Relaxed surfaces of In2Ti3B6Hf4N2Pb (P3m1)

Miller indices refer to the conventional cell with roughly a = 3.1 Å, c = 27.9 Å. A slab's termination, or an adsorbate's site, needn't be the most stable one. Unless it was free, the lattice is the bulk crystal's, which may come from another functional.

A (0001) slab (6 B, 4 Hf, 2 In, 2 N, 1 Pb and 3 Ti atoms), relaxed in r2SCAN with the first 11 atoms held:
18
Lattice="3.1443 0 0 -1.5721 2.723 0 0 0 39.6479" pbc="T T F"
Hf 0 0 13.052
B 1.572 0.908 14.802
B 0 1.815 14.796
Hf 0 0 16.549
B 1.572 0.908 18.291
B 0 1.815 18.261
Hf 0 0 20.008
N 0 1.815 21.415
Ti 1.572 0.908 22.448
In 0 0 24.815
Ti 1.572 0.908 27.184
In 1.572 0.908 7.439
Ti 0 0 9.807
B 1.572 0.908 11.303
B 0 1.815 11.295
N 0 1.815 28.265
Hf 0 0 29.56
Pb 1.572 0.908 32.259

A (01-14) slab (30 B, 20 Hf, 10 In, 10 N, 5 Pb and 15 Ti atoms), relaxed in r2SCAN with the first 47 atoms held:
90
Lattice="3.1443 0 0 0 29.7585 0 0 0 29.8015" pbc="T T F"
N 1.572 23.578 11.73
In 0 20.047 12.143
Ti 1.572 17.512 12.165
B 0 9.4 12.429
In 1.572 1.608 12.568
Ti 0 4.086 12.569
Hf 1.572 11.358 12.635
B 1.572 5.8 12.87
B 0 13.283 12.853
Hf 1.572 25.471 12.936
Ti 0 22.916 12.966
B 0 6.146 13.709
B 1.572 13.644 13.686
Pb 1.572 28.532 13.683
Hf 1.572 8.104 13.915
Hf 0 15.573 13.903
B 0 10.059 14.121
N 1.572 17.215 14.233
N 0 24.575 14.264
Ti 0 18.509 14.699
In 1.572 21.044 14.677
B 1.572 10.397 14.964
In 0 2.605 15.102
Ti 1.572 5.083 15.103
Hf 0 12.355 15.169
B 0 6.797 15.404
B 1.572 14.28 15.387
Ti 1.572 23.913 15.5
Hf 0 26.467 15.47
B 1.572 7.143 16.244
B 0 14.641 16.221
Pb 0 29.529 16.217
Hf 0 9.101 16.449
Hf 1.572 16.57 16.437
B 1.572 11.056 16.655
N 0 18.212 16.767
N 1.572 25.571 16.798
Ti 1.572 19.505 17.233
In 0 22.041 17.211
B 0 11.394 17.498
In 1.572 3.601 17.636
Ti 0 6.08 17.637
Hf 1.572 13.351 17.703
B 1.572 7.794 17.938
B 0 15.276 17.921
Ti 0 24.91 18.034
Hf 1.572 27.464 18.004
In 1.572 29.454 7.345
Ti 0 2.226 7.592
Pb 1.572 26.252 7.853
B 1.572 3.713 7.992
Hf 1.572 23.291 8.036
B 0 4.198 8.656
Hf 1.572 6.166 8.864
B 0 7.968 9.146
N 0 22.437 9.243
B 1.572 8.415 9.822
In 0 0.583 10.011
Ti 1.572 3.1 10.108
Hf 0 10.375 10.12
B 0 4.842 10.343
B 1.572 12.219 10.371
Hf 0 24.47 10.359
Ti 1.572 21.941 10.523
Pb 0 27.438 10.842
B 0 12.682 11.027
B 1.572 5.197 11.168
Hf 0 7.124 11.422
Hf 1.572 14.583 11.454
B 1.572 9.08 11.573
N 0 16.259 11.679
B 0 8.207 18.658
B 1.572 15.625 18.771
Hf 1.572 10.089 18.948
Hf 0 17.553 18.914
Pb 1.572 0.875 19.006
B 0 12.037 19.301
N 1.572 19.127 19.305
N 0 26.645 19.325
Ti 0 20.466 19.732
In 1.572 23 19.689
B 1.572 12.506 19.963
Hf 0 14.352 20.226
Ti 1.572 25.786 20.336
B 1.572 16.246 20.567
B 0 16.725 21.185
Hf 1.572 18.559 21.427
N 0 20.132 21.907
Ti 1.572 21.408 22.039
In 0 24.014 22.229

A (10-13) slab (24 B, 16 Hf, 8 In, 8 N, 4 Pb and 12 Ti atoms), relaxed in r2SCAN with the first 31 atoms held:
72
Lattice="3.1443 0 0 1.5721 28.8732 0 0 0 27.7843" pbc="T T F"
Hf 3.144 7.084 11.745
B 3.144 1.541 12.003
B 1.572 5.145 12.12
Ti 3.144 28.719 12.449
Ti 1.572 12.998 12.543
Hf 3.144 10.401 12.724
Pb 3.144 23.073 12.676
Hf 1.572 20.345 12.818
B 3.144 4.895 12.992
B 1.572 8.469 13.1
N 3.144 18.822 13.315
Hf 1.572 2.96 13.367
In 3.144 25.994 13.538
B 3.144 1.013 13.74
Ti 1.572 17.541 13.883
B 3.144 8.241 13.979
N 1.572 11.494 13.992
In 3.144 15.012 14.084
Hf 1.572 6.313 14.357
B 1.572 0.77 14.614
B 3.144 4.375 14.731
Ti 1.572 27.949 15.061
Ti 3.144 12.228 15.155
Hf 1.572 9.631 15.335
Pb 1.572 22.302 15.288
Hf 3.144 19.575 15.43
B 1.572 4.124 15.604
B 3.144 7.698 15.712
N 1.572 18.052 15.927
Hf 3.144 2.189 15.979
In 1.572 25.223 16.149
Hf 3.144 11.861 7.664
B 1.572 10.095 7.966
B 3.144 9.728 8.68
N 1.572 13.012 8.769
Hf 1.572 7.826 9.144
B 3.144 6.019 9.567
Pb 1.572 23.714 9.718
Ti 3.144 13.674 9.926
Hf 1.572 11.142 10.171
B 1.572 5.632 10.28
Hf 3.144 21.035 10.275
B 3.144 9.206 10.475
N 1.572 19.573 10.65
Hf 3.144 3.718 10.795
In 1.572 26.673 10.871
B 1.572 1.909 11.241
B 1.572 8.974 11.345
In 1.572 15.83 11.268
Ti 3.144 18.35 11.313
N 3.144 12.261 11.419
B 1.572 0.293 16.36
Ti 3.144 16.744 16.443
B 1.572 7.33 16.498
N 3.144 10.693 16.617
In 1.572 14.236 16.631
Hf 3.144 5.563 16.943
B 3.144 0.042 17.225
B 1.572 3.631 17.428
Ti 1.572 11.548 17.54
Ti 3.144 27.192 17.558
Hf 1.572 18.686 18.04
B 3.144 3.26 18.149
Pb 3.144 21.33 18.319
Hf 1.572 1.468 18.573
N 3.144 17.252 18.589
Ti 1.572 15.966 18.843
In 3.144 24.359 18.932
B 1.572 28.4 18.941
In 3.144 13.439 19.292
B 3.144 27.979 19.655
Ti 1.572 26.532 20.106

A (10-12) slab (24 B, 16 Hf, 8 In, 8 N, 4 Pb and 12 Ti atoms), relaxed in r2SCAN with the first 33 atoms held:
72
Lattice="3.1443 0 0 0 28.2239 0 0 0 28.4613" pbc="T T F"
Hf 1.572 21.076 12.017
B 1.572 2.438 12.052
Hf 0 7.772 12.176
In 0 26.767 12.211
Ti 1.572 13.735 12.424
B 1.572 5.877 12.729
N 0 19.606 12.653
Hf 0 11.166 12.844
B 0 2.277 12.946
Ti 1.572 18.382 13.338
B 1.572 9.276 13.397
Ti 1.572 0.63 13.547
B 0 5.708 13.621
In 0 15.883 13.771
N 1.572 12.371 14.006
Hf 1.572 3.816 14.173
B 0 9.131 14.294
Pb 1.572 23.253 14.296
B 0 1.912 14.724
Hf 0 20.55 14.689
Hf 1.572 7.247 14.848
In 1.572 26.241 14.883
Ti 0 13.21 15.096
N 1.572 19.08 15.325
B 0 5.351 15.401
Hf 1.572 10.64 15.516
B 1.572 1.751 15.618
Ti 0 17.857 16.01
B 0 8.751 16.069
Ti 0 0.105 16.219
B 1.572 5.183 16.292
In 1.572 15.358 16.443
N 0 11.846 16.678
Hf 0 12.151 7.672
B 1.572 10.42 8.137
Pb 1.572 24.151 8.451
N 1.572 13.4 8.666
B 0 10.118 8.878
Hf 0 21.508 9.388
Hf 1.572 8.275 9.519
In 1.572 27.289 9.47
Ti 0 14.165 9.756
N 1.572 20.1 9.922
B 0 6.502 10.113
Hf 1.572 11.667 10.234
B 0 9.768 10.717
Ti 0 18.948 10.703
B 1.572 6.197 10.859
In 1.572 16.436 10.892
Ti 0 1.095 10.989
N 0 12.895 11.374
Pb 0 23.85 11.393
Hf 0 4.375 11.539
B 1.572 9.619 11.604
Hf 0 3.298 16.798
B 1.572 8.464 16.882
B 1.572 1.444 17.377
Hf 1.572 19.92 17.384
Pb 0 22.559 17.364
Hf 0 6.745 17.494
Ti 1.572 12.763 17.537
In 0 25.579 17.648
B 1.572 4.874 18.122
N 0 18.558 18.088
B 0 1.269 18.259
Ti 1.572 17.299 18.464
Ti 1.572 27.801 18.755
B 0 4.587 18.863
In 0 14.805 19.139
Hf 1.572 2.866 19.471
B 0 0.881 20.058
B 1.572 0.774 20.538

A (01-13) slab (24 B, 16 Hf, 8 In, 8 N, 4 Pb and 12 Ti atoms), relaxed in r2SCAN with the first 38 atoms held:
72
Lattice="3.1443 0 0 -1.5721 28.8732 0 0 0 29.254" pbc="T T F"
Hf 1.572 7.582 12.023
B 1.572 13.121 12.282
B 0 9.511 12.4
Ti 0 22.42 12.378
Hf 1.572 24.968 12.573
In 0 2 12.724
Hf 0 15.024 12.667
Ti 1.572 4.468 12.942
N 1.572 16.63 13.14
B 1.572 9.774 13.269
B 0 6.149 13.392
Hf 0 11.706 13.646
Pb 1.572 27.952 13.585
Ti 0 17.878 13.718
N 0 23.958 13.817
In 1.572 20.405 13.919
B 1.572 13.605 14.032
B 1.572 6.42 14.259
Hf 0 8.352 14.635
B 0 13.891 14.894
B 1.572 10.282 15.012
Ti 1.572 23.191 14.99
Hf 0 25.738 15.185
In 1.572 2.77 15.335
Hf 1.572 15.794 15.279
Ti 0 5.239 15.553
N 0 17.401 15.751
B 0 10.545 15.881
B 1.572 6.92 16.004
Pb 0 28.722 16.197
Hf 1.572 12.477 16.257
Ti 1.572 18.648 16.33
N 1.572 24.729 16.429
In 0 21.176 16.53
B 0 14.375 16.644
B 0 7.19 16.87
Hf 1.572 9.123 17.247
B 1.572 14.661 17.506
In 0 0.435 7.434
Ti 1.572 2.989 7.83
Pb 1.572 26.021 7.951
B 0 4.458 8.33
B 1.572 4.897 9.027
Hf 0 6.848 9.417
B 1.572 8.637 9.85
Hf 0 24.105 10.044
In 1.572 1.18 10.111
Ti 0 3.681 10.403
B 0 9.022 10.566
Pb 0 27.097 10.693
B 1.572 5.396 10.773
Hf 1.572 10.949 11.061
N 1.572 23.094 11.167
B 0 12.757 11.505
B 0 5.684 11.628
Ti 0 23.919 17.573
B 0 11.026 17.74
Hf 0 16.546 17.824
Hf 1.572 26.446 17.806
N 1.572 18.091 18.347
B 1.572 11.432 18.434
Hf 0 13.25 18.848
Ti 0 19.389 18.894
In 1.572 21.897 19.078
N 0 25.556 19.059
B 1.572 15.112 19.365
B 0 15.542 20.023
Ti 1.572 24.591 19.972
Hf 1.572 17.34 20.414
N 0 18.86 21.035
Ti 1.572 20.115 21.281
In 0 22.679 21.706

A (10-14) slab (30 B, 20 Hf, 10 In, 10 N, 5 Pb and 15 Ti atoms), relaxed in r2SCAN with the first 43 atoms held:
90
Lattice="3.1443 0 0 0 29.7585 0 0 0 29.4524" pbc="T T F"
In 1.572 15.064 11.794
Ti 0 17.601 11.816
In 1.572 26.051 12.214
B 0 4.085 12.352
Hf 1.572 2.124 12.556
Hf 0 9.593 12.568
Ti 1.572 12.196 12.617
B 0 0.153 12.756
B 1.572 7.635 12.773
Hf 1.572 19.491 13.535
B 0 7.332 13.629
Pb 0 22.22 13.633
B 1.572 29.592 13.606
Hf 1.572 5.378 13.836
N 1.572 10.571 13.928
N 0 17.93 13.896
Ti 0 27.865 13.902
B 0 3.414 14.039
In 0 14.067 14.328
Ti 1.572 16.604 14.35
In 0 25.054 14.748
B 1.572 3.088 14.886
Hf 0 1.127 15.091
Hf 1.572 8.597 15.102
Ti 0 11.2 15.151
B 0 6.639 15.307
B 1.572 28.914 15.291
Hf 0 18.494 16.069
B 0 28.596 16.14
B 1.572 6.335 16.163
Pb 1.572 21.223 16.167
Hf 0 4.381 16.37
N 1.572 16.934 16.43
Ti 1.572 26.868 16.436
N 0 9.574 16.462
B 1.572 2.418 16.573
In 1.572 13.071 16.862
Ti 0 15.607 16.884
In 1.572 24.058 17.282
B 0 2.091 17.42
Hf 1.572 0.131 17.625
Hf 0 7.6 17.636
Ti 1.572 10.203 17.685
Hf 0 11.516 7.68
B 1.572 9.717 7.813
B 0 9.287 8.485
Hf 1.572 7.357 8.795
N 1.572 12.563 8.884
In 0 29.246 8.886
B 0 5.515 9.049
B 1.572 5.065 9.701
Hf 0 3.163 10.066
Hf 1.572 10.563 10.1
Ti 0 13.109 10.104
B 0 8.598 10.231
B 1.572 1.258 10.288
Pb 1.572 23.16 10.716
B 0 0.854 11.04
B 1.572 8.294 11.079
Hf 0 20.389 11.057
Hf 0 6.373 11.336
N 1.572 18.886 11.289
N 0 11.552 11.439
Ti 1.572 28.896 11.418
B 1.572 4.413 11.5
B 0 27.971 17.83
B 1.572 5.62 17.902
B 0 5.19 18.618
Hf 1.572 17.491 18.632
B 1.572 27.646 18.667
Hf 1.572 3.385 18.89
Ti 0 25.901 18.865
N 1.572 8.542 18.995
N 0 15.941 18.955
Pb 0 20.141 19.086
B 0 1.435 19.191
In 0 12.058 19.328
Ti 1.572 14.58 19.356
B 1.572 1.005 19.88
Ti 0 9.31 20.001
In 0 23.033 20.02
Hf 0 28.946 20.149
B 1.572 26.996 20.336
B 0 26.521 21.016
Hf 0 16.276 21.124
Ti 1.572 25.061 21.379
N 1.572 14.809 21.569
Ti 0 13.515 21.695
Pb 1.572 18.901 21.811
In 1.572 10.979 21.928

A (10-11) slab (24 B, 16 Hf, 8 In, 8 N, 4 Pb and 12 Ti atoms), relaxed in r2SCAN with the first 29 atoms held:
72
Lattice="3.1443 0 0 1.5721 27.8271 0 0 0 27.1333" pbc="T T F"
B 1.572 3.286 11.503
Hf 1.572 21.643 11.484
N 3.144 13.436 11.589
B 1.572 6.766 11.846
B 1.572 10.239 12.187
Ti 3.144 1.705 12.26
N 3.144 20.241 12.258
Hf 3.144 4.936 12.578
Ti 1.572 14.375 12.594
Hf 3.144 8.416 12.92
Ti 1.572 19.089 13.057
B 1.572 3.094 13.309
Hf 3.144 11.858 13.258
Pb 1.572 24.029 13.543
B 1.572 6.582 13.652
In 3.144 16.642 13.729
In 1.572 27.06 13.841
B 1.572 10.03 13.991
B 3.144 3.02 14.213
Hf 3.144 21.376 14.194
N 1.572 13.17 14.299
B 3.144 6.5 14.556
B 3.144 9.972 14.897
Ti 1.572 1.439 14.97
N 1.572 19.974 14.968
Hf 1.572 4.67 15.288
Ti 3.144 14.109 15.304
Hf 1.572 8.149 15.63
Ti 3.144 18.822 15.767
Hf 3.144 8.914 7.602
Pb 1.572 24.353 7.631
Hf 3.144 12.344 7.974
B 1.572 7.241 8.302
In 1.572 27.576 8.361
B 1.572 10.535 8.603
N 1.572 13.648 8.847
Hf 3.144 21.809 8.82
B 3.144 7.008 9.06
B 3.144 10.457 9.494
N 1.572 20.462 9.493
Ti 1.572 1.901 9.692
Hf 1.572 5.249 9.9
Ti 3.144 14.526 9.865
Hf 1.572 8.688 10.254
Ti 3.144 19.396 10.384
B 3.144 3.379 10.605
Hf 1.572 12.079 10.569
Pb 3.144 24.314 10.59
In 1.572 16.901 10.788
B 3.144 6.852 10.947
In 3.144 27.26 11.136
B 3.144 10.3 11.314
B 3.144 2.872 16.003
Hf 1.572 11.667 16.023
B 3.144 6.332 16.402
In 1.572 16.384 16.375
In 3.144 26.66 16.649
Pb 3.144 23.633 16.659
B 3.144 9.77 16.803
B 1.572 2.782 16.899
Hf 1.572 21.014 16.934
N 3.144 12.931 17.05
B 1.572 6.153 17.199
B 1.572 9.714 17.311
Ti 3.144 1.14 17.552
Ti 1.572 13.955 17.805
N 3.144 19.725 17.762
Hf 3.144 4.49 17.959
Ti 1.572 18.503 18.246
B 1.572 2.56 18.726
B 3.144 2.497 19.21
In 3.144 16.121 19.157

A (10-10) slab (24 B, 16 Hf, 8 In, 8 N, 4 Pb and 12 Ti atoms), relaxed in r2SCAN with the first 29 atoms held:
72
Lattice="3.1443 0 0 0 27.6935 0 0 0 27.7074" pbc="T T F"
Ti 0 2.249 12.038
Hf 0 5.495 12.038
Hf 0 8.992 12.038
Hf 0 12.451 12.038
In 0 17.258 12.038
Hf 0 22.015 12.038
B 1.572 3.734 12.946
B 1.572 7.239 12.946
B 1.572 10.704 12.946
N 1.572 13.858 12.946
N 1.572 20.695 12.946
B 0 3.748 13.854
B 0 7.245 13.854
B 0 10.734 13.854
Ti 0 14.891 13.854
Ti 0 19.627 13.854
Pb 0 24.591 13.854
In 0 27.637 13.854
Ti 1.572 2.249 14.761
Hf 1.572 5.495 14.761
Hf 1.572 8.992 14.761
Hf 1.572 12.451 14.761
In 1.572 17.258 14.761
Hf 1.572 22.015 14.761
B 0 3.734 15.669
B 0 7.239 15.669
B 0 10.704 15.669
N 0 13.858 15.669
N 0 20.695 15.669
B 1.572 7.247 7.835
Pb 0 24.312 7.938
B 0 7.243 8.345
In 0 27.603 8.352
Hf 1.572 9.008 9.346
Hf 1.572 5.486 9.363
Hf 1.572 21.895 9.378
Ti 1.572 2.176 9.474
Hf 1.572 12.512 9.455
B 0 3.732 10.242
B 0 7.247 10.209
B 0 10.736 10.231
N 0 13.884 10.209
N 0 20.619 10.183
Pb 1.572 24.579 10.881
B 1.572 3.752 11.137
B 1.572 7.25 11.115
B 1.572 10.738 11.123
Ti 1.572 14.841 11.158
Ti 1.572 19.656 11.181
In 1.572 27.567 11.151
Ti 1.572 14.914 16.507
Ti 1.572 19.589 16.532
B 1.572 3.731 16.554
B 1.572 7.233 16.567
B 1.572 10.728 16.584
In 1.572 27.504 16.697
Pb 1.572 24.486 17.001
Ti 0 2.191 17.386
Hf 0 5.48 17.431
Hf 0 8.973 17.417
In 0 17.247 17.415
Hf 0 12.496 17.529
Hf 0 21.898 17.519
B 1.572 3.709 18.394
N 1.572 13.887 18.391
N 1.572 20.686 18.449
B 1.572 10.655 18.48
B 0 3.7 18.901
B 0 10.654 18.987
Ti 0 14.972 19.046
Ti 0 19.524 19.057
In 1.572 17.249 20.203

A (01-11) slab (24 B, 16 Hf, 8 In, 8 N, 4 Pb and 12 Ti atoms), relaxed in r2SCAN with the first 40 atoms held:
72
Lattice="3.1443 0 0 -1.5721 27.8271 0 0 0 29.376" pbc="T T F"
In 1.572 0.387 11.827
Hf 0 9.482 11.845
Pb 0 25.183 12.125
Hf 0 6.002 12.187
N 1.572 14.413 12.272
Ti 0 2.771 12.505
B 1.572 11.274 12.581
Ti 0 20.243 12.611
B 1.572 7.826 12.92
Ti 0 15.53 13.074
B 1.572 4.338 13.263
Hf 1.572 22.709 13.281
B 0 11.393 13.481
In 1.572 17.975 13.746
B 0 7.921 13.823
B 0 4.441 14.165
Hf 1.572 13.19 14.217
N 0 21.484 14.313
In 0 0.654 14.537
Hf 1.572 9.748 14.555
Pb 1.572 25.45 14.835
Hf 1.572 6.268 14.897
N 0 14.68 14.982
Ti 1.572 3.038 15.215
B 0 11.54 15.291
Ti 1.572 20.51 15.321
B 0 8.092 15.63
Ti 1.572 15.796 15.784
B 0 4.604 15.973
Hf 0 22.975 15.991
B 1.572 11.66 16.191
B 1.572 8.188 16.533
In 0 18.241 16.456
B 1.572 4.707 16.875
Hf 0 13.457 16.927
N 1.572 21.75 17.023
In 1.572 0.92 17.247
Hf 0 10.015 17.265
Pb 0 25.716 17.545
Hf 0 6.535 17.607
B 1.572 7.383 7.836
B 0 7.414 8.332
In 0 0.096 9.072
Hf 1.572 9.312 9.178
Pb 1.572 24.694 9.153
Hf 1.572 5.757 9.533
Ti 1.572 2.473 9.939
B 0 10.998 9.934
B 0 7.593 10.195
B 0 4.078 10.563
B 1.572 11.226 10.682
Hf 0 22.374 10.67
B 1.572 7.676 11.102
B 1.572 4.19 11.454
Hf 0 12.906 11.598
N 1.572 21.14 11.556
N 1.572 14.864 17.689
Ti 0 3.28 17.864
Ti 0 20.742 17.995
B 1.572 11.723 18.115
Ti 0 16.04 18.457
B 1.572 4.867 18.717
Hf 1.572 23.18 18.7
B 0 12.012 18.852
In 1.572 18.469 19.098
B 0 4.905 19.23
Hf 1.572 13.721 19.585
N 0 22.067 19.763
N 0 15.104 20.468
Ti 1.572 20.948 20.479
Ti 1.572 16.299 20.934
In 0 18.741 21.827
